Relaxed surfaces of CdCl2OH2 (C2/m)

Miller indices refer to the conventional cell with roughly a = 6.6 Å, b = 3.8 Å, c = 30.9 Å, beta = 90.1°. A slab's termination, or an adsorbate's site, needn't be the most stable one. Unless it was free, the lattice is the bulk crystal's, which may come from another functional.

A (001) slab (4 Cd, 8 Cl, 8 H and 4 O atoms), relaxed in r2SCAN+rVV10 with the first 14 atoms held:
24
Lattice="3.9109 0 0 -1.9554 3.3889 0 0 0 42.567" pbc="T T F"
Cd 0 0 12.981
Cl 0 2.265 14.371
H 0 0.668 16.523
O 0 0.429 17.446
H 0 1.314 17.978
H -0.758 3.01 18.405
H 0.758 3.01 18.405
O 0 2.523 18.771
Cl 1.955 1.456 21.352
Cd 0 2.584 22.733
Cl 0 0.324 24.113
Cl 0 2.584 26.985
Cd 0 0.325 28.365
Cl 1.955 1.455 29.744
O 1.955 1.164 7.293
H 1.198 0.678 7.67
H 2.713 0.678 7.67
H 1.955 2.362 8.108
O 1.955 3.251 8.647
H 1.955 3.004 9.573
Cl 1.955 1.125 11.575
Cl 0 0.316 32.644
Cd 1.955 1.445 34.035
Cl 0 2.575 35.435

A (001) slab (4 Cd, 8 Cl, 8 H and 4 O atoms), relaxed in r2SCAN+rVV10 with the first 18 atoms held:
24
Lattice="3.9109 0 0 -1.9554 3.3889 0 0 0 42.2754" pbc="T T F"
O 1.955 0.866 12.531
H 1.198 0.379 12.897
H 2.713 0.379 12.897
H 1.955 2.075 13.325
O 1.955 2.959 13.856
H 1.955 2.721 14.78
Cl 1.955 1.124 16.931
Cd 0 0 18.322
Cl 0 2.265 19.713
H 0 0.668 21.864
O 0 0.429 22.788
H 0 1.314 23.319
H -0.758 3.01 23.747
H 0.758 3.01 23.747
O 0 2.523 24.113
Cl 1.955 1.456 26.694
Cd 0 2.584 28.074
Cl 0 0.324 29.454
Cl 1.955 3.048 7.286
Cd 1.955 0.789 8.686
Cl 0 1.916 10.073
Cl 0 2.579 32.364
Cd 0 0.319 33.756
Cl 1.955 1.449 35.156

A (001) slab (8 Cd, 16 Cl, 16 H and 8 O atoms), relaxed in r2SCAN+rVV10 with the first 25 atoms held:
48
Lattice="3.9109 0 0 -1.9554 3.3889 0 0 0 73.3352" pbc="T T F"
Cl 1.955 1.456 21.352
Cd 0 2.584 22.733
Cl 0 0.324 24.113
Cl 0 2.584 26.985
Cd 0 0.325 28.365
Cl 1.955 1.455 29.744
Cl 0 0.326 32.617
Cd 1.955 1.456 33.996
Cl 0 2.583 35.377
O 1.955 1.516 37.958
H 1.198 1.029 38.324
H 2.713 1.029 38.324
H 1.955 2.725 38.752
O 0 0.221 39.283
H 1.955 3.371 40.207
Cl 1.955 1.774 42.358
Cd 0 0.65 43.749
Cl 0 2.915 45.14
H 0 1.319 47.291
O 0 1.08 48.214
H 0 1.964 48.746
H 1.198 0.271 49.174
H 2.713 0.271 49.174
O 0 3.173 49.539
Cl 1.955 2.107 52.12
O 1.955 1.506 7.603
H 1.198 1.019 7.98
H 2.712 1.019 7.98
H 1.955 2.704 8.418
O 0 0.204 8.958
H 1.955 3.346 9.884
Cl 1.955 1.453 11.877
Cd 0 0.328 13.281
Cl 0 2.592 14.685
H 0 0.674 16.644
O 0 0.433 17.571
H 0 1.326 18.108
H -0.759 3.013 18.53
H 0.759 3.013 18.53
O 0 2.524 18.903
Cd 0 3.235 53.509
Cl 0 0.976 54.902
Cl 0 3.239 57.813
Cd 0 0.98 59.206
Cl 1.955 2.11 60.599
Cl 0 0.98 63.515
Cd 1.955 2.11 64.907
Cl 0 3.24 66.307
